Relaxed structures from a DFT study of an O vacancy near the interface of amorphous HfO2 on amorphous InGaZn4O7

They can include metastable forms and reference structures, such as a clean host or a free molecule. Learned potentials proposed many of the starting structures, and made any amorphous part.

A periodic cell (Ga11Hf40In11O156Zn44, charge +1, net moment 1 μB), relaxed in r2SCAN:
262
Lattice="11 0 0 0 11 0 0 0 26.5684" pbc="T T T"
O 4.422 8.635 0.118
O 10.975 7.136 0.558
O 2.976 6.503 0.652
In 1.482 2.542 0.837
O 6.816 8.999 0.87
O 9.742 9.517 0.869
Zn 0.185 10.801 1.028
Zn 7.347 7.129 1.09
O 6.188 5.562 1.307
Zn 5.888 1.839 1.429
Zn 2.858 8.399 1.35
O 5.178 0.015 1.494
O 1.328 4.505 1.491
O 1.865 9.975 1.548
In 8.018 10.558 1.537
Zn 4.42 5.992 1.931
O 10.869 1.598 1.997
Zn 3.339 0.09 2.14
Zn 10.198 7.962 2.172
O 7.792 1.491 2.26
Zn 5.574 9.215 2.423
O 2.622 1.883 2.49
O 5.377 3.281 2.606
O 8.912 4.156 2.649
Ga 9.306 2.389 2.71
Zn 6.932 4.377 2.676
O 8.444 7.286 2.768
O 4.324 7.838 2.808
Zn 1.468 5.193 3.246
O 7.078 10.003 3.545
O 3.442 5.49 3.646
Zn 0.977 1.866 3.705
O 0.121 6.525 3.679
In 3.714 3.237 3.764
O 10.29 9.185 3.921
O 4.01 10.552 3.976
In 9.056 5.732 4.093
Zn 5.793 0.248 4.367
Ga 3.718 7.189 4.442
Zn 8.22 8.699 4.376
O 9.941 1.89 4.459
O 1.702 3.546 4.481
O 7.107 4.879 4.606
O 2.226 8.355 4.659
Zn 10.133 10.957 4.692
Ga 0.424 7.963 4.796
O 4.992 2.054 5.044
O 1.281 0.344 5.103
Ga 2.746 10.085 5.159
Zn 6.325 3.371 5.446
O 8.228 7.239 5.644
O 9.986 4.965 5.874
O 4.907 7.295 5.865
Zn 9.45 3.077 5.971
Zn 0.986 4.641 5.984
Zn 6.585 6.142 6.07
O 8.921 10.463 6.114
O 6.023 10.846 6.356
O 2.173 5.992 6.579
O 0.019 7.95 6.584
Ga 1.163 1.355 6.671
O 7.723 2.44 6.717
Zn 4.635 1.25 6.77
O 5.372 4.552 6.843
Zn 5.337 9.021 6.806
Ga 7.673 0.526 6.936
O 0.316 2.948 6.942
O 3.392 9.746 6.874
Zn 3.979 5.805 7.199
In 9.405 6.621 7.315
Zn 10.138 9.58 7.38
O 2.817 1.306 7.481
O 0.195 0.217 7.752
Zn 1.739 7.47 7.759
O 7.631 5.543 7.985
In 6.545 3.672 8.412
O 6.329 8.352 8.366
O 5.234 2.013 8.488
Ga 2.637 10.454 8.482
Zn 10.891 3.757 8.634
O 7.709 0.272 8.744
O 10.653 5.597 8.739
O 9.394 8.382 8.767
O 3.543 6.891 8.874
O 1.5 9.023 8.883
Zn 3.326 2.305 9.223
Ga 0.216 0.855 9.486
Zn 4.637 8.391 9.524
Zn 5.772 0.56 9.638
In 6.74 6.476 9.631
O 4.185 10.284 9.61
O 10.367 2.428 9.844
In 7.717 9.355 9.828
O 2.006 0.759 9.873
O 5.366 4.881 10.01
Zn 8.322 1.39 10.399
O 7.359 3.125 10.397
In 10.962 8.921 10.371
O 10.088 10.81 10.416
In 3.334 5.489 10.46
Ga 10.265 5.933 10.504
O 8.426 6.109 10.899
O 6.065 8.007 10.888
O 4.062 2.122 11.022
O 0.568 7.077 11.067
O 6.934 10.998 11.101
Zn 5.589 3.348 11.373
O 8.939 8.825 11.52
In 3.319 10.968 11.555
Zn 8.392 4.259 11.652
O 10.418 4.506 11.683
Zn 10.708 2.593 11.84
O 1.582 9.758 11.919
O 2.277 4.592 12.07
O 3.737 6.878 12.082
Zn 2.094 7.93 12.191
O 9.053 1.566 12.331
Zn 9.347 10.598 12.276
Zn 2.729 2.665 12.391
Zn 8.293 7.374 12.588
Ga 5.17 7.945 12.626
O 4.722 9.74 12.587
O 1.018 1.794 12.949
Zn 6.384 10.785 12.951
Zn 0.551 5.431 13.069
O 5.137 4.009 13.157
O 3.712 0.943 13.44
O 6.553 6.998 13.436
O 8.174 4.088 13.565
Zn 3.479 5.114 13.615
Zn 1.032 10.84 13.694
O 6.531 1.615 13.793
O 1.401 7.094 13.779
Ga 8.264 2.261 13.908
O 9.581 6.626 13.866
O 10.211 9.946 13.878
Zn 6.473 5.06 14.005
Zn 10.755 8.1 14.34
O 7.187 9.572 14.264
O 2.94 3.202 14.378
O 10.924 4.238 14.607
Zn 4.08 10.261 14.605
Hf 4.797 2.237 14.679
O 4.531 8.193 14.697
O 2.194 9.702 14.864
Hf 1.133 2.674 14.984
O 9.343 1.514 15.199
Hf 9.287 5.234 15.348
O 3.119 5.746 15.432
Hf 2.588 7.702 15.427
Hf 8.756 10.307 15.378
Hf 6.522 7.83 15.539
O 1.001 0.831 15.581
O 7.281 5.878 15.619
O 4.749 0.681 16.011
O 5.108 3.765 16.028
O 8.483 8.327 16.109
O 8.201 3.729 16.22
O 0.659 7.924 16.159
O 7.523 0.463 16.511
O 10.263 9.982 16.626
O 1.832 3.304 16.795
Hf 1.327 10.269 16.867
O 5.392 6.577 17.007
O 5.879 9.107 16.996
Hf 3.389 4.627 17.12
O 9.831 6.008 17.116
Hf 8.729 2.043 17.242
O 2.919 8.781 17.18
Hf 6.614 4.71 17.38
Hf 10.119 8.015 17.476
Hf 5.847 0.074 17.652
O 1.959 0.695 18.074
O 10.252 3.503 18.067
Hf 4.48 7.925 18.19
O 10.181 1.019 18.284
O 7.254 2.885 18.341
O 2.976 6.231 18.296
Hf 0.917 2.301 18.509
O 4.894 4.273 18.491
O 0.354 9.379 18.647
O 7.698 5.819 18.736
O 8.758 8.67 18.907
O 7.529 0.325 18.968
O 4.752 9.878 18.967
O 5.098 1.493 19.195
O 2.328 3.805 19.2
Hf 9.579 5.104 19.18
O 0.28 6.828 19.299
Hf 9.375 10.603 19.561
O 5.643 7.409 19.824
Hf 4.196 3.232 20.082
Hf 1.852 5.675 20.07
Hf 7.222 1.995 20.315
Hf 7.67 7.678 20.279
O 8.659 3.644 20.387
Hf 1.088 8.778 20.38
O 0.643 2.001 20.513
Hf 4.367 10.975 20.549
O 2.77 7.571 20.59
O 2.407 10.316 20.557
O 10.96 4.67 20.738
O 9 1.124 20.838
O 8.994 6.403 20.929
O 10.89 10.348 21.048
O 5.905 3.419 21.102
O 3.344 1.674 21.178
O 3.579 5.002 21.182
O 8.358 9.519 21.275
O 6.18 0.516 21.413
Hf 10.025 2.743 21.567
Hf 4.699 7.38 21.659
Hf 1.595 0.723 21.831
O 4.723 9.443 21.879
O 6.724 7.977 22.146
O 10.961 7.989 22.064
O 1.416 5.955 22.309
Hf 10.232 5.895 22.457
O 5.744 5.886 22.646
O 7.865 2.535 22.658
Hf 6.613 10.031 22.691
Hf 9.896 9.875 22.84
O 10.854 1.155 22.947
O 1.745 3.271 22.952
Hf 6.553 4.074 22.96
O 1.653 9.727 22.995
Hf 2.968 4.694 23.135
O 10.314 3.944 23.208
O 8.287 5.491 23.428
O 3.571 7.299 23.352
Hf 1.539 7.717 23.469
O 8.292 10.89 23.544
O 4.635 3.492 23.625
O 2.382 1.011 23.771
O 8.842 8.277 23.783
Hf 7.125 7.079 24.084
O 5.729 0.609 24.224
Hf 0.552 2.485 24.479
O 10.969 6.723 24.489
O 6.055 8.892 24.484
Hf 7.777 1.521 24.627
O 10.796 9.675 24.728
Hf 4.073 1.9 24.845
Zn 9.151 4.155 24.9
O 2.475 5.696 24.861
O 7.192 3.586 24.96
Hf 1.853 10.448 24.978
O 9.559 2.108 25.105
O 5.615 6.126 25.253
O 2.163 8.431 25.291
Hf 3.936 7.181 25.447
O 2.406 2.93 25.579
Hf 9.86 8.104 25.638
O 3.669 0.039 25.761
O 10.999 4.115 25.757
O 8.205 6.995 25.905
O 0.838 0.89 26.044
Hf 5.578 10.209 26.022
Zn 5.924 4.414 26.247
O 7.301 0.403 26.284
O 5.107 2.631 26.382
Hf 1.107 5.658 26.404

A periodic cell (Ga11Hf40In11O156Zn44, charge +2), relaxed in r2SCAN:
262
Lattice="11 0 0 0 11 0 0 0 26.5684" pbc="T T T"
O 4.415 8.644 0.124
O 10.978 7.152 0.563
O 2.971 6.512 0.65
In 1.493 2.562 0.829
O 6.808 8.999 0.877
O 9.737 9.527 0.886
Zn 0.178 10.819 1.008
Zn 7.325 7.126 1.081
O 6.155 5.573 1.328
Zn 2.821 8.414 1.307
O 5.167 0.027 1.496
Zn 5.842 1.864 1.455
O 1.336 4.524 1.491
In 8.002 10.573 1.526
O 1.829 9.972 1.606
O 10.847 1.626 1.948
Zn 4.384 6.001 1.959
Zn 3.324 0.093 2.135
O 7.749 1.518 2.213
Zn 10.218 7.983 2.177
Zn 5.551 9.227 2.404
O 2.601 1.883 2.495
Ga 9.271 2.412 2.634
O 8.888 4.184 2.58
O 5.339 3.29 2.672
Zn 6.905 4.377 2.674
O 8.453 7.276 2.767
O 4.292 7.863 2.813
Zn 1.474 5.222 3.243
O 7.08 10.005 3.54
Zn 0.912 1.889 3.671
O 3.427 5.528 3.711
O 0.132 6.562 3.682
In 3.667 3.214 3.814
O 10.271 9.196 3.966
O 3.992 10.515 3.968
In 9.064 5.711 4.056
Zn 8.209 8.652 4.301
Zn 5.775 0.227 4.369
O 9.856 1.908 4.381
O 1.642 3.559 4.449
Ga 3.719 7.254 4.453
O 7.142 4.799 4.622
Zn 10.119 10.995 4.698
Ga 0.414 7.978 4.829
O 2.23 8.387 4.859
O 1.241 0.443 5.1
O 4.947 1.973 5.066
Ga 2.686 10.183 5.146
Zn 6.265 3.302 5.417
O 8.105 7.277 5.678
Zn 9.341 3.072 5.887
O 9.935 4.982 5.858
O 4.894 7.312 5.9
Zn 0.915 4.53 5.988
Zn 6.559 6.055 6.043
O 9.059 10.585 6.241
O 6.099 10.748 6.329
O 10.972 7.896 6.605
Ga 1.234 1.439 6.702
O 7.667 2.425 6.723
O 2.103 5.801 6.725
Zn 5.767 8.892 6.672
Zn 4.458 1.112 6.765
O 5.387 4.546 6.839
O 0.073 2.853 6.907
O 3.308 10.368 6.894
Ga 7.675 0.529 6.969
Zn 3.941 5.726 7.194
O 2.777 2.155 7.336
In 9.341 6.621 7.302
Zn 10.202 9.571 7.423
O 0.527 0.084 7.8
Zn 1.528 7.184 7.884
O 7.676 5.446 8.03
O 5.292 1.86 8.427
In 6.54 3.58 8.381
O 6.406 8.269 8.387
Zn 10.746 3.767 8.546
Ga 2.492 10.245 8.555
O 10.706 5.628 8.725
O 7.726 0.218 8.771
O 9.41 8.365 8.792
O 3.573 6.789 8.902
O 1.483 8.773 8.946
Zn 3.401 2.162 9.135
Ga 0.268 0.848 9.485
Zn 4.679 8.319 9.466
Zn 5.764 0.418 9.588
In 6.772 6.392 9.65
O 4.151 10.161 9.604
O 2.081 0.674 9.803
O 10.475 2.436 9.826
In 7.734 9.302 9.856
O 5.359 4.812 9.995
Zn 8.263 1.334 10.433
O 7.363 3.093 10.389
In 10.935 8.88 10.434
O 10.133 10.805 10.409
Ga 10.286 5.897 10.503
In 3.477 5.592 10.59
O 4.029 2.152 10.935
O 8.451 6.089 10.915
O 6.046 7.922 10.89
O 6.9 10.943 11.105
O 0.543 7.042 11.153
Zn 5.596 3.291 11.377
O 8.95 8.825 11.55
In 3.354 10.934 11.541
Zn 8.394 4.226 11.656
O 10.424 4.481 11.689
Zn 10.712 2.575 11.83
O 2.342 4.558 11.944
O 1.59 9.754 11.897
O 3.74 6.9 12.213
O 9.045 1.556 12.322
Zn 2.08 7.947 12.258
Zn 9.38 10.604 12.291
Zn 2.732 2.642 12.363
Zn 8.321 7.356 12.615
O 4.744 9.738 12.607
Ga 5.206 7.955 12.674
O 1.023 1.774 12.928
Zn 6.401 10.79 12.98
O 5.132 4.008 13.136
Zn 0.412 5.504 13.111
O 3.736 0.966 13.379
O 6.588 6.99 13.452
O 8.169 4.08 13.561
Zn 3.435 5.095 13.619
Zn 1.051 10.832 13.696
O 6.535 1.627 13.783
O 1.404 7.072 13.817
Ga 8.274 2.259 13.929
O 9.624 6.6 13.87
O 10.232 9.935 13.884
Zn 6.468 5.049 14.011
O 2.922 3.205 14.342
O 7.217 9.568 14.264
Zn 10.763 8.101 14.403
O 10.904 4.216 14.607
Zn 4.094 10.265 14.611
Hf 4.794 2.25 14.665
O 4.568 8.196 14.717
O 2.218 9.676 14.834
Hf 1.123 2.66 14.976
O 9.372 1.507 15.199
Hf 9.281 5.213 15.38
O 3.127 5.736 15.437
Hf 2.621 7.696 15.449
Hf 8.778 10.302 15.39
O 1.038 0.81 15.561
O 7.288 5.866 15.626
Hf 6.546 7.827 15.563
O 4.751 0.678 15.983
O 5.101 3.764 16.017
O 8.518 8.311 16.101
O 8.194 3.703 16.213
O 0.693 7.925 16.189
O 7.524 0.469 16.489
O 10.286 9.973 16.636
O 1.828 3.295 16.776
Hf 1.348 10.266 16.875
O 5.407 6.592 17.012
O 5.914 9.116 17.013
Hf 3.378 4.625 17.131
O 9.842 6.002 17.123
O 2.95 8.805 17.176
Hf 8.722 2.03 17.265
Hf 6.614 4.712 17.39
Hf 10.151 8.006 17.507
Hf 5.853 0.088 17.646
O 1.967 0.703 18.071
O 10.247 3.501 18.07
Hf 4.498 7.936 18.2
O 10.196 1.016 18.28
O 2.978 6.25 18.285
O 7.261 2.908 18.353
Hf 0.918 2.307 18.506
O 4.894 4.283 18.485
O 7.703 5.825 18.729
O 0.382 9.38 18.661
O 7.553 0.366 18.941
O 8.768 8.683 18.905
O 4.765 9.894 18.965
O 5.107 1.505 19.189
O 2.331 3.825 19.174
Hf 9.58 5.108 19.186
O 0.266 6.824 19.281
Hf 9.384 10.613 19.568
O 5.65 7.418 19.831
Hf 4.198 3.245 20.083
Hf 1.849 5.689 20.066
Hf 7.227 2.013 20.327
Hf 7.677 7.694 20.283
O 8.662 3.658 20.4
Hf 1.104 8.804 20.404
O 0.647 2.015 20.509
Hf 4.376 10.992 20.547
O 2.774 7.577 20.589
O 2.416 10.337 20.564
O 10.964 4.68 20.742
O 9.006 1.139 20.838
O 8.993 6.411 20.93
O 5.904 3.437 21.102
O 10.893 10.366 21.053
O 3.35 1.693 21.169
O 3.564 4.997 21.183
O 8.36 9.53 21.27
O 6.19 0.524 21.407
Hf 10.033 2.755 21.571
Hf 4.701 7.395 21.668
Hf 1.602 0.748 21.834
O 4.729 9.457 21.875
O 6.729 7.988 22.149
O 10.959 7.995 22.069
O 1.413 5.962 22.313
Hf 10.227 5.905 22.461
O 7.854 2.543 22.658
O 5.738 5.901 22.655
Hf 6.616 10.038 22.69
Hf 9.902 9.887 22.846
O 1.727 3.259 22.935
O 10.858 1.161 22.954
Hf 6.546 4.086 22.965
O 1.641 9.728 22.987
Hf 2.948 4.684 23.133
O 10.307 3.954 23.215
O 8.282 5.501 23.433
O 3.571 7.329 23.357
Hf 1.535 7.718 23.479
O 8.293 10.903 23.536
O 4.627 3.501 23.627
O 2.411 1.011 23.759
O 8.84 8.291 23.79
Hf 7.126 7.089 24.088
O 5.72 0.623 24.226
Hf 0.537 2.498 24.486
O 10.963 6.731 24.497
O 6.046 8.9 24.483
Hf 7.773 1.528 24.624
O 10.795 9.688 24.736
Hf 4.075 1.908 24.85
Zn 9.14 4.167 24.909
O 2.469 5.715 24.851
O 7.181 3.591 24.965
Hf 1.854 10.46 24.962
O 9.552 2.118 25.113
O 5.619 6.138 25.264
O 2.159 8.447 25.3
Hf 3.94 7.19 25.444
O 2.398 2.95 25.562
Hf 9.857 8.116 25.644
O 3.66 0.051 25.774
O 10.992 4.126 25.764
O 8.205 7.001 25.912
O 0.848 0.9 26.033
Hf 5.571 10.217 26.017
Zn 5.912 4.426 26.249
O 7.303 0.382 26.26
O 5.086 2.651 26.404
Hf 1.102 5.67 26.399

A periodic cell (Ga11Hf40In11O156Zn44, charge +1, net moment 1 μB), relaxed in r2SCAN:
262
Lattice="11 0 0 0 11 0 0 0 26.5684" pbc="T T T"
O 4.392 8.595 0.129
O 10.944 7.106 0.573
O 2.945 6.471 0.67
In 1.449 2.542 0.83
O 6.781 8.95 0.892
O 9.717 9.482 0.893
Zn 0.154 10.785 1.012
Zn 7.31 7.093 1.094
O 6.113 5.564 1.306
Zn 2.805 8.375 1.332
Zn 5.856 1.78 1.406
In 7.981 10.513 1.542
O 5.13 10.969 1.482
O 1.3 4.493 1.553
O 1.802 9.929 1.595
O 10.833 1.577 1.96
Zn 4.364 5.993 1.994
Zn 3.293 0.056 2.128
O 7.736 1.453 2.223
Zn 10.224 7.964 2.198
Zn 5.522 9.195 2.428
O 2.58 1.844 2.464
O 8.862 4.117 2.467
Ga 9.253 2.349 2.637
O 5.336 3.23 2.571
Zn 6.879 4.327 2.598
O 8.448 7.234 2.808
O 4.23 7.862 2.837
Zn 1.487 5.16 3.347
O 7.04 9.959 3.545
Zn 0.908 1.883 3.68
O 3.443 5.505 3.726
O 0.144 6.538 3.657
In 3.717 3.14 3.755
In 9.117 5.589 3.935
O 10.244 9.161 3.978
O 3.952 10.552 3.985
Zn 8.226 8.636 4.318
Zn 5.761 0.172 4.436
O 9.844 1.932 4.391
O 1.748 3.491 4.478
O 7.085 4.838 4.495
Ga 3.671 7.237 4.495
Zn 10.102 10.993 4.723
Ga 0.384 7.925 4.854
O 2.19 8.394 4.899
O 1.165 0.42 5.069
O 5.001 1.992 5.066
Ga 2.64 10.191 5.143
Zn 6.318 3.338 5.448
Zn 6.464 6.084 5.836
Zn 9.397 3.146 5.913
O 9.649 5.077 5.856
O 4.874 7.356 5.892
O 7.779 7.576 5.914
O 8.971 10.537 6.196
Zn 1.717 4.088 6.346
O 6.081 10.727 6.377
O 10.879 7.86 6.603
Zn 6.243 8.773 6.617
Ga 1.219 1.367 6.712
O 7.677 2.451 6.724
O 2.219 5.852 6.674
Zn 4.437 1.195 6.764
O 5.444 4.626 6.831
O 0.118 2.901 6.879
O 3.092 10.668 6.891
Ga 7.66 0.562 6.961
O 2.681 2.408 7.227
Zn 4.061 5.932 7.271
In 9.229 6.621 7.306
Zn 10.145 9.564 7.415
O 0.326 0.151 7.769
Zn 1.431 7.105 7.909
O 7.761 5.392 8.23
O 5.197 1.94 8.429
In 6.533 3.63 8.408
Zn 10.794 3.844 8.518
O 6.424 8.262 8.474
Ga 2.515 10.238 8.596
O 10.753 5.719 8.716
O 7.701 0.266 8.773
O 9.378 8.404 8.817
O 3.543 6.884 8.933
O 1.415 8.816 8.861
Zn 3.312 2.362 9.126
Zn 5.737 0.474 9.545
Ga 0.229 0.908 9.453
Zn 4.694 8.332 9.503
O 4.146 10.181 9.604
O 2.066 0.749 9.687
In 6.755 6.404 9.734
O 10.462 2.507 9.805
In 7.707 9.335 9.895
O 5.331 4.835 10.019
Zn 8.231 1.36 10.448
O 7.328 3.107 10.432
In 10.914 8.918 10.403
O 10.15 10.858 10.438
In 3.323 5.49 10.511
Ga 10.281 5.934 10.504
O 3.975 2.157 10.959
O 8.462 6.138 10.979
O 6.064 7.975 10.95
O 0.541 7.093 11.135
O 6.843 10.986 11.095
Zn 5.55 3.315 11.378
In 3.373 10.991 11.53
O 8.944 8.881 11.579
Zn 8.396 4.252 11.655
O 10.415 4.51 11.684
Zn 10.72 2.604 11.804
O 1.623 9.791 11.876
O 2.248 4.593 12.118
O 3.73 6.859 12.149
Zn 2.101 7.954 12.199
O 9.047 1.584 12.319
Zn 9.418 10.647 12.303
Zn 2.708 2.67 12.407
Zn 8.303 7.399 12.633
O 4.709 9.739 12.63
Ga 5.163 7.939 12.665
O 0.996 1.79 12.953
Zn 6.389 10.772 12.969
Zn 0.539 5.448 13.081
O 5.126 3.994 13.171
O 3.722 0.978 13.405
O 6.558 6.993 13.469
O 8.173 4.09 13.575
Zn 3.47 5.117 13.638
Zn 1.063 10.849 13.693
O 6.534 1.608 13.8
O 1.403 7.119 13.791
Ga 8.261 2.265 13.913
O 9.586 6.633 13.902
O 10.238 9.957 13.902
Zn 6.472 5.056 14.004
O 7.195 9.562 14.273
O 2.929 3.193 14.41
Zn 10.761 8.107 14.361
O 10.916 4.24 14.62
Zn 4.082 10.268 14.606
Hf 4.796 2.243 14.682
O 4.536 8.182 14.721
O 2.203 9.709 14.866
Hf 1.119 2.672 14.997
O 9.337 1.508 15.2
Hf 9.281 5.229 15.364
Hf 2.591 7.703 15.431
Hf 8.757 10.304 15.388
O 3.102 5.743 15.457
O 1 0.829 15.596
O 7.274 5.864 15.639
Hf 6.523 7.815 15.56
O 4.746 0.669 16.001
O 5.097 3.76 16.042
O 8.482 8.32 16.122
O 8.191 3.718 16.23
O 0.662 7.933 16.178
O 7.519 0.452 16.522
O 10.253 9.979 16.648
O 1.806 3.302 16.816
Hf 1.319 10.26 16.877
O 5.384 6.564 17.023
O 5.878 9.096 17.015
Hf 3.369 4.617 17.137
O 9.825 5.999 17.136
Hf 8.718 2.035 17.248
O 2.914 8.775 17.188
Hf 6.598 4.695 17.389
Hf 10.115 8.005 17.489
Hf 5.836 0.061 17.658
O 1.944 0.684 18.091
O 10.233 3.492 18.082
Hf 4.469 7.912 18.199
O 10.162 1.008 18.299
O 7.237 2.861 18.346
O 2.965 6.218 18.322
Hf 0.898 2.288 18.521
O 4.877 4.256 18.505
O 7.681 5.803 18.749
O 0.347 9.363 18.661
O 8.749 8.647 18.921
O 7.506 0.296 18.981
O 4.736 9.866 18.973
O 5.083 1.476 19.206
O 2.308 3.788 19.219
Hf 9.561 5.09 19.197
O 0.264 6.809 19.322
Hf 9.357 10.585 19.569
O 5.62 7.392 19.838
Hf 4.178 3.214 20.094
Hf 1.833 5.654 20.092
Hf 7.2 1.972 20.32
Hf 7.65 7.658 20.288
O 8.635 3.623 20.4
Hf 1.066 8.754 20.398
O 0.614 1.983 20.525
O 2.743 7.547 20.623
O 2.387 10.293 20.567
Hf 4.346 10.954 20.558
O 8.976 1.102 20.848
O 10.933 4.649 20.758
O 8.968 6.381 20.945
O 5.887 3.394 21.116
O 10.867 10.324 21.06
O 3.32 1.653 21.18
O 3.56 4.98 21.204
O 8.337 9.496 21.286
O 6.159 0.492 21.422
Hf 9.996 2.721 21.582
Hf 4.676 7.354 21.673
Hf 1.569 0.703 21.83
O 4.699 9.418 21.89
O 10.934 7.957 22.08
O 6.702 7.955 22.155
O 1.39 5.921 22.329
Hf 10.204 5.868 22.474
O 7.847 2.508 22.675
O 5.735 5.862 22.651
Hf 6.589 10.007 22.699
Hf 9.873 9.845 22.849
O 10.831 1.123 22.96
O 1.72 3.236 22.954
Hf 6.534 4.047 22.973
O 1.621 9.688 22.997
O 10.293 3.914 23.233
Hf 2.938 4.661 23.154
O 8.268 5.46 23.444
O 3.548 7.258 23.369
Hf 1.513 7.68 23.483
O 4.614 3.465 23.632
O 8.27 10.862 23.555
O 2.366 0.976 23.764
O 8.817 8.245 23.795
Hf 7.1 7.049 24.087
O 5.703 0.574 24.224
Hf 0.528 2.454 24.486
O 10.941 6.691 24.503
O 6.029 8.857 24.491
Hf 7.752 1.49 24.639
O 10.768 9.644 24.743
Hf 4.049 1.862 24.837
Zn 9.13 4.121 24.926
O 2.441 5.661 24.884
O 7.17 3.558 24.977
Hf 1.825 10.416 24.968
O 9.532 2.076 25.124
O 5.588 6.091 25.25
O 2.138 8.403 25.302
Hf 3.908 7.138 25.46
O 2.388 2.9 25.574
Hf 9.834 8.068 25.647
O 3.639 -0.001 25.757
O 10.988 4.071 25.795
O 8.179 6.96 25.919
O 0.822 0.861 26.035
Hf 5.543 10.168 26.021
Zn 5.875 4.385 26.245
O 7.271 0.346 26.279
O 5.083 2.593 26.372
Hf 1.085 5.625 26.448
